Relaxed surfaces of Bi4S3 (R-3m)

Miller indices refer to the conventional cell with roughly a = 4.2 Å, c = 39.7 Å. A slab's termination, or an adsorbate's site, needn't be the most stable one. Unless it was free, the lattice is the bulk crystal's, which may come from another functional.

A (0001) slab with CO2H added as an adsorbate (12 Bi, 1 C, 1 H, 2 O and 9 S atoms), relaxed in RPBE with the first 12 atoms held:
25
Lattice="0 7.1966 0 -6.2324 3.5983 0 0 0 25.3405" pbc="T T F"
Bi 0 0 4.068
Bi -2.077 3.598 4.068
Bi -4.155 7.197 4.068
Bi -2.077 1.199 5.91
Bi -4.155 4.798 5.91
Bi 0 4.798 5.91
S -4.155 2.399 10.465
S 0 2.399 10.465
S -2.077 5.997 10.465
Bi 0 0 11.876
Bi -2.077 3.598 11.876
Bi -4.155 7.197 11.876
S -2.128 1.229 13.822
S -4.114 4.826 13.799
S -0.004 4.752 13.791
Bi -2.2 5.906 15.585
Bi -6.222 6.137 15.595
Bi -4.01 9.506 15.551
S -2.091 3.582 17.014
S -4.143 7.208 17.014
S -0.082 0.056 17.197
C -0.348 7.331 19.001
O -6.113 4.916 19.485
O -0.853 6.45 19.657
H -0.045 1.305 20.45

A (0001) slab with CO2H added as an adsorbate (12 Bi, 1 C, 1 H, 2 O and 9 S atoms), relaxed in RPBE with the first 15 atoms held:
25
Lattice="0 7.1966 0 -6.2324 3.5983 0 0 0 25.3405" pbc="T T F"
S 0 0 5.888
S -2.077 3.598 5.888
S -4.155 7.197 5.888
Bi -4.155 2.399 7.281
Bi 0 2.399 7.281
Bi -2.077 5.997 7.281
S -2.077 1.199 9.178
S -4.155 4.798 9.178
S 0 4.798 9.178
Bi 0 0 10.964
Bi -2.077 3.598 10.964
Bi -4.155 7.197 10.964
S -4.155 2.399 12.376
S 0 2.399 12.376
S -2.077 5.997 12.376
Bi -2.027 1.204 16.581
Bi -6.199 8.423 16.581
Bi -1.34 3.209 18.723
Bi -0.645 6.815 18.743
Bi -4.116 8.015 18.72
Bi -4.12 4.809 18.844
C -4.238 4.744 21.213
O -3.167 5.386 21.782
O -5.116 4.22 21.869
H -3.281 5.319 22.757

A (0001) slab (12 Bi and 9 S atoms), relaxed in RPBE with the first 15 atoms held:
21
Lattice="0 7.1966 0 -6.2324 3.5983 0 0 0 25.3405" pbc="T T F"
S 0 0 5.888
S -2.077 3.598 5.888
S -4.155 7.197 5.888
Bi -4.155 2.399 7.281
Bi 0 2.399 7.281
Bi -2.077 5.997 7.281
S -2.077 1.199 9.178
S -4.155 4.798 9.178
S 0 4.798 9.178
Bi 0 0 10.964
Bi -2.077 3.598 10.964
Bi -4.155 7.197 10.964
S -4.155 2.399 12.376
S 0 2.399 12.376
S -2.077 5.997 12.376
Bi -1.971 1.211 16.943
Bi -6.18 8.429 16.953
Bi -4.073 7.759 19.034
Bi -1.532 3.338 19.071
Bi -0.397 6.947 19.092
Bi -4.074 4.824 20.003
